Relaxed structures from a DFT study of SiN adsorbed on Ni/Si-terminated NiSi(111)

They can include metastable forms and reference structures, such as a clean host or a free molecule. Learned potentials proposed many of the starting structures, and made any amorphous part.

A slab (NNi42Si49), relaxed in rev-vdW-DF2 with the first 51 atoms held:
92
Lattice="12.2077 0 0 -3.6401 9.4845 0 0 0 22.5" pbc="T T F"
Si 10.925 0.632 6
Si 5.643 3.794 6
Si 0.36 6.955 6
Ni 10.224 2.833 6.214
Ni 4.942 5.995 6.214
Ni -0.341 9.156 6.214
Si 5.426 0.475 6.349
Si 0.144 3.637 6.349
Si 7.069 6.798 6.349
Si 1.746 1.488 6.425
Si 8.671 4.65 6.425
Si 3.389 7.811 6.425
Ni 3.874 2.291 6.56
Ni -1.409 5.453 6.56
Ni 5.516 8.614 6.56
Si 8.455 1.331 6.774
Si 3.172 4.492 6.774
Si -2.11 7.654 6.774
Ni 6.365 2.25 7.511
Ni 1.083 5.412 7.511
Ni 8.008 8.573 7.511
Ni -0.119 1.743 7.78
Ni 6.806 4.905 7.78
Ni 1.523 8.066 7.78
Si 9.998 2.662 8.517
Si 4.716 5.824 8.517
Si -0.567 8.985 8.517
Ni 2.372 1.702 8.731
Ni 9.297 4.863 8.731
Ni 4.015 8.025 8.731
Si 6.102 0.357 8.942
Si 4.499 2.505 8.866
Si 0.82 3.518 8.942
Si -0.783 5.667 8.866
Si 7.745 6.68 8.942
Si 6.142 8.828 8.866
Ni 8.229 1.16 9.077
Ni 2.947 4.321 9.077
Ni -2.336 7.483 9.077
Si 0.603 0.2 9.291
Si 7.528 3.361 9.291
Si 2.246 6.522 9.291
Ni 10.721 1.119 10.028
Ni 5.438 4.28 10.028
Ni 0.156 7.441 10.028
Ni 4.236 0.612 10.297
Ni -1.046 3.773 10.297
Ni 5.879 6.934 10.297
Si 2.147 1.531 11.033
Si 9.072 4.692 11.033
Si 3.789 7.854 11.033
Ni 6.709 0.557 11.248
Ni 8.369 6.891 11.238
Ni 1.398 3.735 11.326
Si 8.857 1.329 11.411
Si 5.192 2.38 11.444
Si 3.577 4.509 11.397
Si -0.106 5.556 11.444
Si -1.702 7.658 11.417
Si 6.812 8.702 11.438
Ni 0.398 0.011 11.628
Ni 7.321 3.162 11.575
Ni 2.039 6.322 11.555
Si -0.322 2.201 11.813
Si 6.622 5.386 11.783
Si 1.32 8.536 11.796
Ni 4.501 6.307 12.549
Ni -0.793 9.431 12.541
Ni 9.771 3.11 12.565
Ni 3.295 2.583 12.721
Ni -1.955 5.751 12.846
Ni 4.923 8.914 12.828
Si 6.538 0.302 13.64
Si 8.196 6.552 13.627
Ni 7.308 8.75 13.64
Ni 5.75 2.521 13.67
Ni 0.529 5.789 13.699
Si 7.88 3.233 13.935
Si 2.656 6.682 13.866
Si 9.417 1.186 14.047
Ni -0.628 1.8 14.016
Si -0.836 4.032 13.976
Si 1.911 4.039 14.024
Si 4.305 4.383 13.963
Ni 6.457 5.019 13.984
Si -1.041 7.53 14.032
Ni 1.094 8.31 14.018
Si -2.764 9.197 14.063
Si 4.128 1.03 14.271
Si 5.8 7.202 14.302
N 0.807 1.07 15.116
Si 2.206 2.051 15.222

A slab (NNi42Si49), relaxed in rev-vdW-DF2 with the first 51 atoms held:
92
Lattice="12.2077 0 0 -3.6401 9.4845 0 0 0 22.5" pbc="T T F"
Si 10.925 0.632 6
Si 5.643 3.794 6
Si 0.36 6.955 6
Ni 10.224 2.833 6.214
Ni 4.942 5.995 6.214
Ni -0.341 9.156 6.214
Si 5.426 0.475 6.349
Si 0.144 3.637 6.349
Si 7.069 6.798 6.349
Si 1.746 1.488 6.425
Si 8.671 4.65 6.425
Si 3.389 7.811 6.425
Ni 3.874 2.291 6.56
Ni -1.409 5.453 6.56
Ni 5.516 8.614 6.56
Si 8.455 1.331 6.774
Si 3.172 4.492 6.774
Si -2.11 7.654 6.774
Ni 6.365 2.25 7.511
Ni 1.083 5.412 7.511
Ni 8.008 8.573 7.511
Ni -0.119 1.743 7.78
Ni 6.806 4.905 7.78
Ni 1.523 8.066 7.78
Si 9.998 2.662 8.517
Si 4.716 5.824 8.517
Si -0.567 8.985 8.517
Ni 2.372 1.702 8.731
Ni 9.297 4.863 8.731
Ni 4.015 8.025 8.731
Si 6.102 0.357 8.942
Si 4.499 2.505 8.866
Si 0.82 3.518 8.942
Si -0.783 5.667 8.866
Si 7.745 6.68 8.942
Si 6.142 8.828 8.866
Ni 8.229 1.16 9.077
Ni 2.947 4.321 9.077
Ni -2.336 7.483 9.077
Si 0.603 0.2 9.291
Si 7.528 3.361 9.291
Si 2.246 6.522 9.291
Ni 10.721 1.119 10.028
Ni 5.438 4.28 10.028
Ni 0.156 7.441 10.028
Ni 4.236 0.612 10.297
Ni -1.046 3.773 10.297
Ni 5.879 6.934 10.297
Si 2.147 1.531 11.033
Si 9.072 4.692 11.033
Si 3.789 7.854 11.033
Ni 6.721 0.572 11.209
Ni 1.429 3.72 11.228
Ni 8.371 6.885 11.264
Si 8.861 1.362 11.388
Si 3.563 4.539 11.415
Si -1.692 7.691 11.429
Si 6.844 8.698 11.434
Si 5.13 2.399 11.479
Si -0.121 5.532 11.489
Ni 0.394 0.021 11.594
Ni 7.29 3.152 11.566
Ni 2.01 6.36 11.586
Si -0.341 2.234 11.81
Si 6.603 5.38 11.799
Si 1.329 8.566 11.822
Ni 2.889 0.016 12.546
Ni 4.477 6.32 12.55
Ni 9.68 3.088 12.71
Ni 4.983 8.867 12.716
Ni 3.243 2.662 12.864
Ni -1.985 5.785 12.868
Si 6.439 0.699 13.487
Si 1.206 3.457 13.621
Ni 5.64 2.747 13.731
Ni 0.384 5.733 13.749
Si 8.204 6.562 13.655
Ni 7.437 8.815 13.668
Si 0.993 0.083 13.941
Si 7.801 3.564 13.875
Si 2.517 6.232 13.927
Si 9.554 1.073 14.011
Ni -0.517 1.866 14.014
Ni 6.307 5.161 14.007
Si -0.967 7.639 14.046
Si 4.146 4.48 14.075
Ni 1.358 8.288 14.079
Si 4.121 1.004 14.34
Si -1.108 4.099 14.321
Si 5.889 7.301 14.313
N 7.913 0.401 14.452
Si 3.793 8.207 14.919

A slab (NNi42Si49), relaxed in rev-vdW-DF2 with the first 51 atoms held:
92
Lattice="12.2077 0 0 -3.6401 9.4845 0 0 0 22.5" pbc="T T F"
Si 10.925 0.632 6
Si 5.643 3.794 6
Si 0.36 6.955 6
Ni 10.224 2.833 6.214
Ni 4.942 5.995 6.214
Ni -0.341 9.156 6.214
Si 5.426 0.475 6.349
Si 0.144 3.637 6.349
Si 7.069 6.798 6.349
Si 1.746 1.488 6.425
Si 8.671 4.65 6.425
Si 3.389 7.811 6.425
Ni 3.874 2.291 6.56
Ni -1.409 5.453 6.56
Ni 5.516 8.614 6.56
Si 8.455 1.331 6.774
Si 3.172 4.492 6.774
Si -2.11 7.654 6.774
Ni 6.365 2.25 7.511
Ni 1.083 5.412 7.511
Ni 8.008 8.573 7.511
Ni -0.119 1.743 7.78
Ni 6.806 4.905 7.78
Ni 1.523 8.066 7.78
Si 9.998 2.662 8.517
Si 4.716 5.824 8.517
Si -0.567 8.985 8.517
Ni 2.372 1.702 8.731
Ni 9.297 4.863 8.731
Ni 4.015 8.025 8.731
Si 6.102 0.357 8.942
Si 4.499 2.505 8.866
Si 0.82 3.518 8.942
Si -0.783 5.667 8.866
Si 7.745 6.68 8.942
Si 6.142 8.828 8.866
Ni 8.229 1.16 9.077
Ni 2.947 4.321 9.077
Ni -2.336 7.483 9.077
Si 0.603 0.2 9.291
Si 7.528 3.361 9.291
Si 2.246 6.522 9.291
Ni 10.721 1.119 10.028
Ni 5.438 4.28 10.028
Ni 0.156 7.441 10.028
Ni 4.236 0.612 10.297
Ni -1.046 3.773 10.297
Ni 5.879 6.934 10.297
Si 2.147 1.531 11.033
Si 9.072 4.692 11.033
Si 3.789 7.854 11.033
Ni 8.364 6.888 11.217
Ni 6.728 0.558 11.252
Ni 1.422 3.722 11.338
Si 8.871 1.339 11.417
Si 5.207 2.376 11.43
Si 3.58 4.513 11.394
Si -0.109 5.551 11.422
Si -1.71 7.701 11.398
Si 6.825 8.689 11.484
Ni 0.389 0.021 11.616
Ni 7.324 3.17 11.577
Ni 2.033 6.332 11.563
Si -0.334 2.211 11.836
Si 6.608 5.386 11.783
Si 1.323 8.548 11.789
Ni 9.776 3.136 12.539
Ni 4.477 6.287 12.576
Ni -0.801 9.469 12.573
Ni 3.332 2.575 12.746
Ni -2.003 5.771 12.771
Ni 4.951 8.929 12.851
Si 6.578 0.265 13.644
Si 8.171 6.566 13.594
Ni 5.764 2.511 13.656
Ni 0.463 5.767 13.662
Ni 7.308 8.834 13.744
Si 7.887 3.195 13.934
Si 1.7 3.91 13.887
Si 2.608 6.531 13.913
Si 4.242 4.343 13.989
Ni 6.429 5.008 13.979
Si -1.039 7.504 13.978
Ni 1.12 8.24 13.984
Si 9.522 1.248 14.066
Ni -0.517 1.945 14.078
Si -1.04 4.154 14.071
Si -2.763 9.112 14.065
Si 4.262 0.962 14.269
Si 5.812 7.211 14.281
Si 2.102 1.303 15.035
N 1.109 2.691 14.972

A slab (NNi42Si49), relaxed in rev-vdW-DF2 with the first 51 atoms held:
92
Lattice="12.2077 0 0 -3.6401 9.4845 0 0 0 22.5" pbc="T T F"
Si 10.925 0.632 6
Si 5.643 3.794 6
Si 0.36 6.955 6
Ni 10.224 2.833 6.214
Ni 4.942 5.995 6.214
Ni -0.341 9.156 6.214
Si 5.426 0.475 6.349
Si 0.144 3.637 6.349
Si 7.069 6.798 6.349
Si 1.746 1.488 6.425
Si 8.671 4.65 6.425
Si 3.389 7.811 6.425
Ni 3.874 2.291 6.56
Ni -1.409 5.453 6.56
Ni 5.516 8.614 6.56
Si 8.455 1.331 6.774
Si 3.172 4.492 6.774
Si -2.11 7.654 6.774
Ni 6.365 2.25 7.511
Ni 1.083 5.412 7.511
Ni 8.008 8.573 7.511
Ni -0.119 1.743 7.78
Ni 6.806 4.905 7.78
Ni 1.523 8.066 7.78
Si 9.998 2.662 8.517
Si 4.716 5.824 8.517
Si -0.567 8.985 8.517
Ni 2.372 1.702 8.731
Ni 9.297 4.863 8.731
Ni 4.015 8.025 8.731
Si 6.102 0.357 8.942
Si 4.499 2.505 8.866
Si 0.82 3.518 8.942
Si -0.783 5.667 8.866
Si 7.745 6.68 8.942
Si 6.142 8.828 8.866
Ni 8.229 1.16 9.077
Ni 2.947 4.321 9.077
Ni -2.336 7.483 9.077
Si 0.603 0.2 9.291
Si 7.528 3.361 9.291
Si 2.246 6.522 9.291
Ni 10.721 1.119 10.028
Ni 5.438 4.28 10.028
Ni 0.156 7.441 10.028
Ni 4.236 0.612 10.297
Ni -1.046 3.773 10.297
Ni 5.879 6.934 10.297
Si 2.147 1.531 11.033
Si 9.072 4.692 11.033
Si 3.789 7.854 11.033
Ni 6.734 0.56 11.227
Ni 8.372 6.881 11.193
Ni 1.43 3.728 11.281
Si 8.87 1.366 11.431
Si 3.577 4.505 11.418
Si -1.709 7.674 11.402
Si 5.172 2.368 11.471
Si -0.114 5.538 11.461
Si 6.813 8.702 11.47
Ni 0.374 0.012 11.578
Ni 7.31 3.178 11.601
Ni 2.022 6.335 11.576
Si -0.324 2.229 11.794
Si 6.619 5.394 11.826
Si 1.326 8.551 11.783
Ni 4.503 6.295 12.518
Ni -0.793 9.458 12.525
Ni 9.78 3.165 12.608
Ni -1.988 5.758 12.819
Ni 4.944 8.908 12.839
Ni 3.297 2.605 12.856
Si 8.214 6.784 13.522
Si 6.546 0.228 13.614
Ni 5.657 2.475 13.718
Si 1.275 3.387 13.677
Ni 0.477 5.638 13.667
Ni 7.356 8.861 13.736
Si 0.957 0.023 13.941
Si 2.614 6.322 13.928
Si 9.539 1.19 14.032
Ni -0.484 1.852 13.975
Si 7.785 2.848 13.976
Si 4.264 4.401 14.039
Si -1.018 7.551 14.006
Ni 1.177 8.145 13.969
Ni 6.507 4.974 14.054
Si 4.165 0.85 14.247
Si 5.813 7.199 14.262
Si -0.99 4.086 14.454
Si 8.897 4.806 14.671
N 10.177 4.485 15.742

A slab (NNi42Si49), relaxed in rev-vdW-DF2 with the first 51 atoms held:
92
Lattice="12.2077 0 0 -3.6401 9.4845 0 0 0 22.5" pbc="T T F"
Si 10.925 0.632 6
Si 5.643 3.794 6
Si 0.36 6.955 6
Ni 10.224 2.833 6.214
Ni 4.942 5.995 6.214
Ni -0.341 9.156 6.214
Si 5.426 0.475 6.349
Si 0.144 3.637 6.349
Si 7.069 6.798 6.349
Si 1.746 1.488 6.425
Si 8.671 4.65 6.425
Si 3.389 7.811 6.425
Ni 3.874 2.291 6.56
Ni -1.409 5.453 6.56
Ni 5.516 8.614 6.56
Si 8.455 1.331 6.774
Si 3.172 4.492 6.774
Si -2.11 7.654 6.774
Ni 6.365 2.25 7.511
Ni 1.083 5.412 7.511
Ni 8.008 8.573 7.511
Ni -0.119 1.743 7.78
Ni 6.806 4.905 7.78
Ni 1.523 8.066 7.78
Si 9.998 2.662 8.517
Si 4.716 5.824 8.517
Si -0.567 8.985 8.517
Ni 2.372 1.702 8.731
Ni 9.297 4.863 8.731
Ni 4.015 8.025 8.731
Si 6.102 0.357 8.942
Si 4.499 2.505 8.866
Si 0.82 3.518 8.942
Si -0.783 5.667 8.866
Si 7.745 6.68 8.942
Si 6.142 8.828 8.866
Ni 8.229 1.16 9.077
Ni 2.947 4.321 9.077
Ni -2.336 7.483 9.077
Si 0.603 0.2 9.291
Si 7.528 3.361 9.291
Si 2.246 6.522 9.291
Ni 10.721 1.119 10.028
Ni 5.438 4.28 10.028
Ni 0.156 7.441 10.028
Ni 4.236 0.612 10.297
Ni -1.046 3.773 10.297
Ni 5.879 6.934 10.297
Si 2.147 1.531 11.033
Si 9.072 4.692 11.033
Si 3.789 7.854 11.033
Ni 6.702 0.556 11.234
Ni 1.421 3.717 11.24
Ni 8.338 6.896 11.309
Si 8.824 1.31 11.373
Si 3.571 4.471 11.408
Si -1.695 7.71 11.378
Si 6.817 8.712 11.436
Si 5.186 2.371 11.516
Si -0.085 5.539 11.476
Ni 7.322 3.191 11.627
Ni 2.027 6.317 11.58
Ni -3.252 9.482 11.557
Si -0.303 2.216 11.79
Si 6.604 5.37 11.847
Si 1.316 8.54 11.797
Ni 9.778 3.063 12.424
Ni 2.837 0.01 12.594
Ni 4.424 6.261 12.577
Ni -1.98 5.795 12.683
Ni 4.938 8.901 12.81
Ni 3.278 2.586 12.855
Si 6.553 0.209 13.625
Si 1.228 3.478 13.638
Ni 7.376 8.968 13.691
Ni 5.777 2.486 13.758
Ni 0.295 5.609 13.81
Si 0.931 0.352 13.861
Si 2.46 6.306 13.949
Si 9.454 1.209 13.976
Ni -0.6 2.019 13.997
Ni 6.236 4.953 14.04
Si 6.034 7.188 13.959
Si 8.795 7.253 13.974
Si -1.026 7.545 13.956
Ni 1.129 8.177 14.001
Si 7.959 3.106 14.121
Si 4.075 4.338 14.052
Si 4.228 0.92 14.266
Si -1.556 4.129 14.273
N 9.076 4.133 15.14
Si 8.002 5.509 15.32
